Relaxed crystal structures

Co10AlB3 (Fm-3m), relaxed in r2SCAN:
{"group": "Fm-3m", "cell": {"a": 10.345}, "sites": [["Co", "32f", 0.3818, 0.3818, 0.3818], ["Co", "48h", 0, 0.1681, 0.1681], ["Al", "8c", 0.25, 0.25, 0.25], ["B", "24e", 0.2803, 0, 0]]}

ZrCo4B4 (P42/n), relaxed in r2SCAN:
{"group": "P4_2/n", "origin": 2, "cell": {"a": 4.94, "c": 6.796}, "sites": [["Zr", "2a", 0.25, 0.25, 0.25], ["Co", "8g", 0.0015, 0.2289, 0.6156], ["B", "8g", 0.073, 0.7677, 0.0866]]}

ZrCo4B4 (P42/n), no spin, relaxed in r2SCAN:
{"group": "P4_2/n", "origin": 2, "cell": {"a": 4.93, "c": 6.745}, "sites": [["Zr", "2a", 0.25, 0.25, 0.25], ["Co", "8g", 0.0015, 0.2127, 0.6189], ["B", "8g", 0.0707, 0.7859, 0.0789]]}

Co15CuB16 (Pm), no spin, relaxed in r2SCAN:
{"group": "Pm", "cell": {"a": 5.225, "b": 6.03, "c": 7.748, "beta": 90.43}, "sites": [["Cu", "1a", 0.1732, 0, 0.0592], ["Co", "1a", 0.178, 0, 0.5616], ["Co", "1b", 0.1826, 0.5, 0.0637], ["Co", "1b", 0.1777, 0.5, 0.5619], ["Co", "1a", 0.6791, 0, 0.1871], ["Co", "1a", 0.6756, 0, 0.6871], ["Co", "1b", 0.677, 0.5, 0.1889], ["Co", "1b", 0.6795, 0.5, 0.6875], ["Co", "2c", 0.3205, 0.2449, 0.3098], ["Co", "2c", 0.3223, 0.2474, 0.8137], ["Co", "2c", 0.8165, 0.2507, 0.4387], ["Co", "2c", 0.8275, 0.2507, 0.9382], ["B", "1a", 0.0259, 0, 0.3198], ["B", "1a", 0.0276, 0, 0.8033], ["B", "1b", 0.0347, 0.5, 0.314], ["B", "1b", 0.0356, 0.5, 0.813], ["B", "1a", 0.5311, 0, 0.4379], ["B", "1a", 0.5443, 0, 0.9354], ["B", "1b", 0.5282, 0.5, 0.4383], ["B", "1b", 0.5339, 0.5, 0.9357], ["B", "2c", 0.4781, 0.2526, 0.061], ["B", "2c", 0.465, 0.2496, 0.5629], ["B", "2c", 0.9606, 0.255, 0.1927], ["B", "2c", 0.9676, 0.2517, 0.6868]]}

TaCoB (Pnma), relaxed in r2SCAN:
{"group": "Pnma", "cell": {"a": 5.777, "b": 3.321, "c": 6.729}, "sites": [["Ta", "4c", 0.0248, 0.25, 0.182], ["Co", "4c", 0.1437, 0.25, 0.5601], ["B", "4c", 0.7722, 0.25, 0.6206]]}

W4Co4B3C (Pm), relaxed in r2SCAN:
{"group": "Pm", "cell": {"a": 5.689, "b": 3.212, "c": 6.553, "beta": 90.08}, "sites": [["W", "1a", 0.027, 0, 0.174], ["W", "1a", 0.5277, 0, 0.3275], ["W", "1b", 0.4715, 0.5, 0.6745], ["W", "1b", 0.9711, 0.5, 0.8264], ["Co", "1a", 0.1419, 0, 0.5591], ["Co", "1a", 0.6422, 0, 0.9405], ["Co", "1b", 0.3566, 0.5, 0.0589], ["Co", "1b", 0.8521, 0.5, 0.4487], ["C", "1a", 0.7684, 0, 0.6278], ["B", "1a", 0.2689, 0, 0.8744], ["B", "1b", 0.7276, 0.5, 0.126], ["B", "1b", 0.2283, 0.5, 0.374]]}

WTcCo2B2 (Pmc21), relaxed in r2SCAN:
{"group": "Pmc2_1", "cell": {"a": 3.208, "b": 6.507, "c": 5.688}, "sites": [["W", "2a", 0, 0.9216, 0.027], ["Co", "2a", 0, 0.3058, 0.1445], ["B", "2a", 0, 0.3807, 0.7747], ["Tc", "2b", 0.5, 0.58, 0.9706], ["Co", "2b", 0.5, 0.1941, 0.8531], ["B", "2b", 0.5, 0.1284, 0.225]]}

HfCo4B4 (I41/acd), relaxed in r2SCAN:
{"group": "I4_1/acd", "origin": 2, "cell": {"a": 6.9, "c": 13.873}, "sites": [["Hf", "8b", 0, 0.25, 0.125], ["Co", "32g", 0.1174, 0.1088, 0.939], ["B", "32g", 0.8325, 0.0968, 0.954]]}

LuCo4B4 (P42/n), relaxed in r2SCAN:
{"group": "P4_2/n", "origin": 2, "cell": {"a": 6.827, "c": 3.793}, "sites": [["Lu", "2b", 0.25, 0.25, 0.75], ["Co", "8g", 0.6097, 0.1301, 0.1399], ["B", "8g", 0.5868, 0.0508, 0.644]]}

ScCo4B4 (P2/c), relaxed in r2SCAN:
{"group": "P2/c", "cell": {"a": 6.695, "b": 3.831, "c": 9.485, "beta": 134.69}, "sites": [["Sc", "2e", 0, 0.1561, 0.25], ["Co", "4g", 0.2379, 0.3634, 0.6243], ["Co", "4g", 0.4898, 0.141, 0.1149], ["B", "4g", 0.1416, 0.1426, 0.0603], ["B", "4g", 0.4759, 0.3574, 0.9171]]}
